Relaxed structures: Fm-3m RbBr(100) on I41/amd TiO2(112)

5 cells of RbBr(100) on 4 of TiO2(112), with [031] along [1-10]; the film is strained by +0.7% and −1.2% in the plane and +0.3% along its normal. The learned potential PET-MAD placed the film on the substrate, for up to three pairs of terminations. DFT then relaxed up to 6 Å on each side of the interface, with the rest of the substrate held and the rest of the film rigid, and the same atoms of each slab alone.

The interface (30 Br, 128 O, 30 Rb and 64 Ti atoms), relaxed in r2SCAN+rVV10:
252
Lattice="10.7065 0 0 0 10.9188 0 0 0 51.2" pbc="T T F"
O 5.276 2.22 6.553
O 10.629 2.22 6.553
O 4.09 4.95 6.555
O 9.444 4.95 6.555
O 5.276 7.679 6.553
O 10.629 7.679 6.553
O 4.09 10.409 6.555
O 9.444 10.409 6.555
Ti 4.228 1.005 7.54
Ti 9.581 1.005 7.54
Ti 5.136 3.733 7.54
Ti 10.489 3.733 7.54
Ti 4.228 6.464 7.54
Ti 9.581 6.464 7.54
Ti 5.136 9.193 7.54
Ti 10.489 9.193 7.54
O 0.067 0.151 8.534
O 5.42 0.151 8.534
O 3.947 2.88 8.535
O 9.3 2.88 8.535
O 0.067 5.61 8.534
O 5.42 5.61 8.534
O 3.947 8.339 8.535
O 9.3 8.339 8.535
O 2.679 0.786 8.795
O 8.033 0.786 8.795
O 1.334 3.515 8.797
O 6.687 3.515 8.797
O 2.679 6.245 8.795
O 8.033 6.245 8.795
O 1.334 8.975 8.797
O 6.687 8.975 8.797
Ti 2.595 2.453 9.822
Ti 7.948 2.453 9.822
Ti 1.419 5.182 9.819
Ti 6.772 5.182 9.819
Ti 2.595 7.912 9.822
Ti 7.948 7.912 9.822
Ti 1.419 10.641 9.819
Ti 6.772 10.641 9.819
O 1.326 1.464 10.788
O 6.679 1.464 10.788
O 2.688 4.193 10.789
O 8.041 4.193 10.789
O 1.326 6.923 10.788
O 6.679 6.923 10.788
O 2.688 9.653 10.789
O 8.041 9.653 10.789
O 3.99 2.121 11.172
O 9.344 2.121 11.172
O 0.023 4.851 11.171
O 5.377 4.851 11.171
O 3.99 7.58 11.172
O 9.344 7.58 11.172
O 0.023 10.311 11.171
O 5.377 10.311 11.171
Ti 0 1.102 12.134
Ti 5.353 1.102 12.134
Ti 4.015 3.832 12.134
Ti 9.368 3.832 12.134
Ti 0 6.561 12.134
Ti 5.353 6.561 12.134
Ti 4.015 9.291 12.134
Ti 9.368 9.291 12.134
O 4.015 0.102 13.107
O 9.368 0.102 13.107
O 0 2.831 13.107
O 5.353 2.831 13.107
O 4.015 5.561 13.107
O 9.368 5.561 13.107
O 0 8.291 13.107
O 5.353 8.291 13.107
O 1.338 0.79 13.494
O 6.692 0.79 13.494
O 2.677 3.52 13.494
O 8.03 3.52 13.494
O 1.338 6.249 13.494
O 6.692 6.249 13.494
O 2.677 8.979 13.494
O 8.03 8.979 13.494
Ti 1.338 2.519 14.467
Ti 6.692 2.519 14.467
Ti 2.677 5.249 14.467
Ti 8.03 5.249 14.467
Ti 1.338 7.979 14.467
Ti 6.692 7.979 14.467
Ti 2.677 10.709 14.467
Ti 8.03 10.709 14.467
O 2.677 1.519 15.44
O 8.03 1.519 15.44
O 1.338 4.249 15.44
O 6.692 4.249 15.44
O 2.677 6.978 15.44
O 8.03 6.978 15.44
O 1.338 9.708 15.44
O 6.692 9.708 15.44
O 0 2.208 15.827
O 5.353 2.208 15.827
O 4.015 4.937 15.827
O 9.368 4.937 15.827
O 0 7.667 15.827
O 5.353 7.667 15.827
O 4.015 10.397 15.827
O 9.368 10.397 15.827
Ti 4.015 1.207 16.8
Ti 9.368 1.207 16.8
Ti 0 3.937 16.8
Ti 5.353 3.937 16.8
Ti 4.015 6.667 16.8
Ti 9.368 6.667 16.8
Ti 0 9.396 16.8
Ti 5.353 9.396 16.8
O 0 0.207 17.772
O 5.353 0.207 17.772
O 4.015 2.937 17.772
O 9.368 2.937 17.772
O 0 5.666 17.772
O 5.353 5.666 17.772
O 4.015 8.396 17.772
O 9.368 8.396 17.772
O 2.677 0.895 18.16
O 8.03 0.895 18.16
O 1.338 3.625 18.16
O 6.692 3.625 18.16
O 2.677 6.355 18.16
O 8.03 6.355 18.16
O 1.338 9.084 18.16
O 6.692 9.084 18.16
Ti 2.677 2.625 19.132
Ti 8.03 2.625 19.132
Ti 1.338 5.354 19.132
Ti 6.692 5.354 19.132
Ti 2.677 8.084 19.132
Ti 8.03 8.084 19.132
Ti 1.338 10.814 19.132
Ti 6.692 10.814 19.132
O 1.298 1.623 20.073
O 6.687 1.614 20.115
O 2.71 4.344 20.082
O 8.048 4.35 20.09
O 1.301 7.084 20.074
O 6.665 7.081 20.097
O 2.71 9.815 20.096
O 8.062 9.8 20.088
O 4.024 2.274 20.505
O 9.365 2.277 20.479
O 5.351 5.021 20.486
O 10.698 4.994 20.483
O 3.996 7.744 20.504
O 9.351 7.709 20.477
O 0.009 10.455 20.467
O 5.384 10.478 20.514
Ti 10.644 1.286 21.434
Ti 10.653 6.7 21.408
Ti 9.442 9.462 21.421
Ti 5.316 1.339 21.513
Ti 4.103 4.006 21.48
Ti 9.346 3.989 21.497
Ti 5.293 6.759 21.456
Ti 4.092 9.516 21.457
O 4.062 0.243 22.544
O 9.427 0.187 22.477
O 10.618 2.918 22.542
O 5.354 2.969 22.531
O 4.069 5.68 22.548
O 9.441 5.654 22.539
O 5.333 8.411 22.509
O 10.659 8.389 22.472
O 1.375 0.896 22.614
O 1.358 6.349 22.639
O 2.67 3.625 22.664
O 7.974 3.613 22.684
O 6.666 6.326 22.719
O 2.72 9.106 22.727
O 8.066 9.07 22.705
O 6.704 0.902 22.787
Ti 2.447 0.083 23.749
Ti 1.476 2.828 23.697
Ti 7.897 5.497 23.706
Ti 2.502 5.557 23.731
Ti 6.894 8.213 23.724
Ti 1.48 8.272 23.664
Ti 7.891 10.917 23.71
Ti 6.938 2.706 23.967
O 1.311 9.789 24.643
O 8.231 1.528 24.661
O 1.499 4.329 24.728
O 7.945 7.017 24.722
O 2.434 7.071 24.743
O 6.794 9.729 24.718
O 2.363 1.596 24.765
O 7.106 4.295 24.876
Br 5.375 1.891 25.833
Rb 9.73 1.12 27.324
Rb 2.807 3.306 27.353
Rb 7.447 5.746 27.408
Rb 5.359 9.714 27.37
Br 4.261 6.443 27.483
Rb 1.104 7.673 27.45
Br 10.403 4.408 27.582
Br 8.651 8.925 27.606
Br 2.21 10.886 27.736
Br 9.524 1.165 30.837
Rb 6.334 2.237 30.946
Br 3.154 3.323 30.855
Rb 10.637 4.42 30.919
Br 7.41 5.479 30.881
Rb 4.223 6.608 30.878
Br 1.027 7.667 30.92
Rb 8.537 8.774 30.925
Br 5.327 9.898 30.86
Rb 2.061 0.036 30.977
Br 2.078 0.05 34.328
Rb 9.573 1.142 34.328
Br 6.361 2.233 34.328
Rb 3.149 3.325 34.328
Br 10.643 4.417 34.328
Rb 7.431 5.509 34.328
Br 4.219 6.601 34.328
Rb 1.007 7.693 34.328
Br 8.502 8.785 34.328
Rb 5.29 9.877 34.328
Rb 2.078 0.05 37.767
Br 9.573 1.142 37.767
Rb 6.361 2.233 37.767
Br 3.149 3.325 37.767
Rb 10.643 4.417 37.767
Br 7.431 5.509 37.767
Rb 4.219 6.601 37.767
Br 1.007 7.693 37.767
Rb 8.502 8.785 37.767
Br 5.29 9.877 37.767
Br 2.074 0.046 41.207
Rb 9.585 1.149 41.213
Br 6.357 2.23 41.207
Rb 3.161 3.332 41.213
Br 10.639 4.414 41.207
Rb 7.443 5.516 41.213
Br 4.215 6.598 41.207
Rb 1.019 7.7 41.213
Br 8.498 8.781 41.207
Rb 5.302 9.884 41.213
Rb 2.079 0.047 44.635
Br 9.573 1.137 44.637
Rb 6.362 2.231 44.635
Br 3.149 3.321 44.637
Rb 10.645 4.415 44.635
Br 7.432 5.505 44.637
Rb 4.221 6.599 44.635
Br 1.008 7.688 44.637
Rb 8.503 8.782 44.635
Br 5.29 9.872 44.637

The strained slab of Fm-3m RbBr(100) alone (30 Br and 30 Rb atoms), relaxed in r2SCAN+rVV10:
60
Lattice="10.7065 0 0 0 10.9188 0 0 0 30.24" pbc="T T F"
Br 2.1 0.073 6.531
Rb 9.596 1.165 6.529
Br 6.383 2.257 6.531
Rb 3.172 3.348 6.529
Br 10.666 4.441 6.531
Rb 7.454 5.532 6.529
Br 4.242 6.625 6.531
Rb 1.03 7.716 6.529
Br 8.524 8.808 6.531
Rb 5.313 9.9 6.529
Rb 2.102 0.073 9.96
Br 9.595 1.165 9.962
Rb 6.384 2.257 9.96
Br 3.171 3.349 9.962
Rb 10.667 4.44 9.96
Br 7.454 5.532 9.962
Rb 4.243 6.624 9.96
Br 1.03 7.716 9.962
Rb 8.525 8.808 9.96
Br 5.313 9.9 9.962
Br 2.1 0.074 13.402
Rb 9.595 1.166 13.402
Br 6.383 2.257 13.402
Rb 3.171 3.349 13.402
Br 10.665 4.441 13.402
Rb 7.453 5.533 13.402
Br 4.242 6.625 13.402
Rb 1.03 7.717 13.402
Br 8.524 8.809 13.402
Rb 5.312 9.901 13.402
Rb 2.1 0.074 16.841
Br 9.595 1.166 16.841
Rb 6.383 2.257 16.841
Br 3.171 3.349 16.841
Rb 10.665 4.441 16.841
Br 7.453 5.533 16.841
Rb 4.242 6.625 16.841
Br 1.03 7.717 16.841
Rb 8.524 8.809 16.841
Br 5.312 9.901 16.841
Br 2.096 0.07 20.281
Rb 9.607 1.173 20.287
Br 6.379 2.254 20.281
Rb 3.183 3.356 20.287
Br 10.662 4.438 20.281
Rb 7.465 5.54 20.287
Br 4.238 6.622 20.281
Rb 1.042 7.724 20.287
Br 8.52 8.806 20.281
Rb 5.324 9.908 20.287
Rb 2.102 0.071 23.709
Br 9.595 1.161 23.711
Rb 6.384 2.255 23.709
Br 3.171 3.345 23.711
Rb 10.667 4.439 23.709
Br 7.454 5.529 23.711
Rb 4.243 6.623 23.709
Br 1.03 7.712 23.711
Rb 8.526 8.806 23.709
Br 5.313 9.896 23.711
